Relaxed crystal structures

Tl2SnSb2S6 (P-3), relaxed in r2SCAN+rVV10:
{"group": "P-3", "cell": {"a": 6.861, "c": 7.23}, "sites": [["Tl", "2d", "1/3", "2/3", 0.4183], ["Sn", "1a", 0, 0, 0], ["Sb", "2d", "1/3", "2/3", 0.9547], ["S", "6g", 0.095, 0.3269, 0.7748]]}

Sb2S3 (P21/m), relaxed in r2SCAN+rVV10:
{"group": "P2_1/m", "cell": {"a": 5.889, "b": 3.822, "c": 11.873, "beta": 110.57}, "sites": [["Sb", "2e", 0.7079, 0.25, 0.6582], ["Sb", "2e", 0.2173, 0.75, 0.9328], ["S", "2e", 0.7853, 0.75, 0.5368], ["S", "2e", 0.1733, 0.25, 0.7732], ["S", "2e", 0.781, 0.75, 0.886]]}

TlSbS2 (P21/m), relaxed in r2SCAN+rVV10:
{"group": "P2_1/m", "cell": {"a": 6.603, "b": 3.963, "c": 8.365, "beta": 110.46}, "sites": [["Tl", "2e", 0.0721, 0.25, 0.2807], ["Sb", "2e", 0.5041, 0.25, 0.7897], ["S", "2e", 0.2621, 0.25, 0.9551], ["S", "2e", 0.7049, 0.25, 0.4056]]}

SbS2 (C2/m), relaxed in r2SCAN+rVV10:
{"group": "C2/m", "cell": {"a": 13.654, "b": 3.921, "c": 8.317, "beta": 140.31}, "sites": [["Sb", "4i", 0.2773, 0.5, 0.2329], ["S", "4i", 0.4168, 0, 0.2231], ["S", "4i", 0.1119, 0, 0.1817]]}

SbS2 (C2/m), relaxed in r2SCAN+rVV10:
{"group": "C2/m", "cell": {"a": 13.172, "b": 3.906, "c": 6.279, "beta": 116.34}, "sites": [["Sb", "4i", 0.2216, 0, 0.2238], ["S", "4i", 0.1358, 0, 0.4959], ["S", "4i", 0.4315, 0, 0.0383]]}

TlSbS2 (P21), relaxed in r2SCAN:
{"group": "P2_1", "cell": {"a": 6.529, "b": 5.99, "c": 6.219, "beta": 100.68}, "sites": [["Tl", "2a", 0.5208, 0.505, 0.2834], ["Sb", "2a", -0.0104, 0.0416, 0.2161], ["S", "2a", 0.0029, 0.466, 0.1775], ["S", "2a", 0.6307, 0.003, 0.2165]]}

SbS2 (C2/m), relaxed in r2SCAN+rVV10:
{"group": "C2/m", "cell": {"a": 14.972, "b": 3.886, "c": 6.813, "beta": 130.26}, "sites": [["Sb", "4i", 0.185, 0.5, 0.1227], ["S", "4i", 0.345, 0, 0.2758], ["S", "4i", 0.0131, 0, 0.8675]]}

SbS2 (C2/m), relaxed in r2SCAN+rVV10:
{"group": "C2/m", "cell": {"a": 14.888, "b": 3.897, "c": 5.646, "beta": 101.85}, "sites": [["Sb", "4i", 0.1542, 0.5, 0.1048], ["S", "4i", 0.2814, 0, 0.2624], ["S", "4i", 0.0397, 0, 0.8668]]}

SbS2 (C2/m), relaxed in r2SCAN:
{"group": "C2/m", "cell": {"a": 15.076, "b": 3.918, "c": 5.779, "beta": 98.38}, "sites": [["Sb", "4i", 0.1542, 0.5, 0.1077], ["S", "4i", 0.2776, 0, 0.2522], ["S", "4i", 0.0455, 0, 0.88]]}

SbS2 (C2/m), relaxed in r2SCAN+rVV10:
{"group": "C2/m", "cell": {"a": 10.895, "b": 3.884, "c": 7.697, "beta": 112.19}, "sites": [["Sb", "4i", 0.1015, 0, 0.3238], ["S", "4i", 0.3415, 0, 0.403], ["S", "4i", 0.3972, 0, 0.9272]]}

Sb2S3 (C2/m), relaxed in r2SCAN:
{"group": "C2/m", "cell": {"a": 11.157, "b": 3.892, "c": 7.751, "beta": 126.72}, "sites": [["Sb", "4i", 0.4324, 0, 0.7031], ["S", "2a", 0, 0, 0], ["S", "4i", 0.1762, 0, 0.6031]]}

TlSbS2 (P-1), relaxed in r2SCAN:
{"group": "P-1", "cell": {"a": 6.476, "b": 6.16, "c": 6.082, "alpha": 99.49, "beta": 100.14, "gamma": 90.18}, "sites": [["Tl", "2i", 0.5327, 0.2754, 0.2911], ["Sb", "2i", 0.9837, 0.7354, 0.2194], ["S", "2i", 0.0087, 0.3209, 0.2007], ["S", "2i", 0.6219, 0.7816, 0.2135]]}
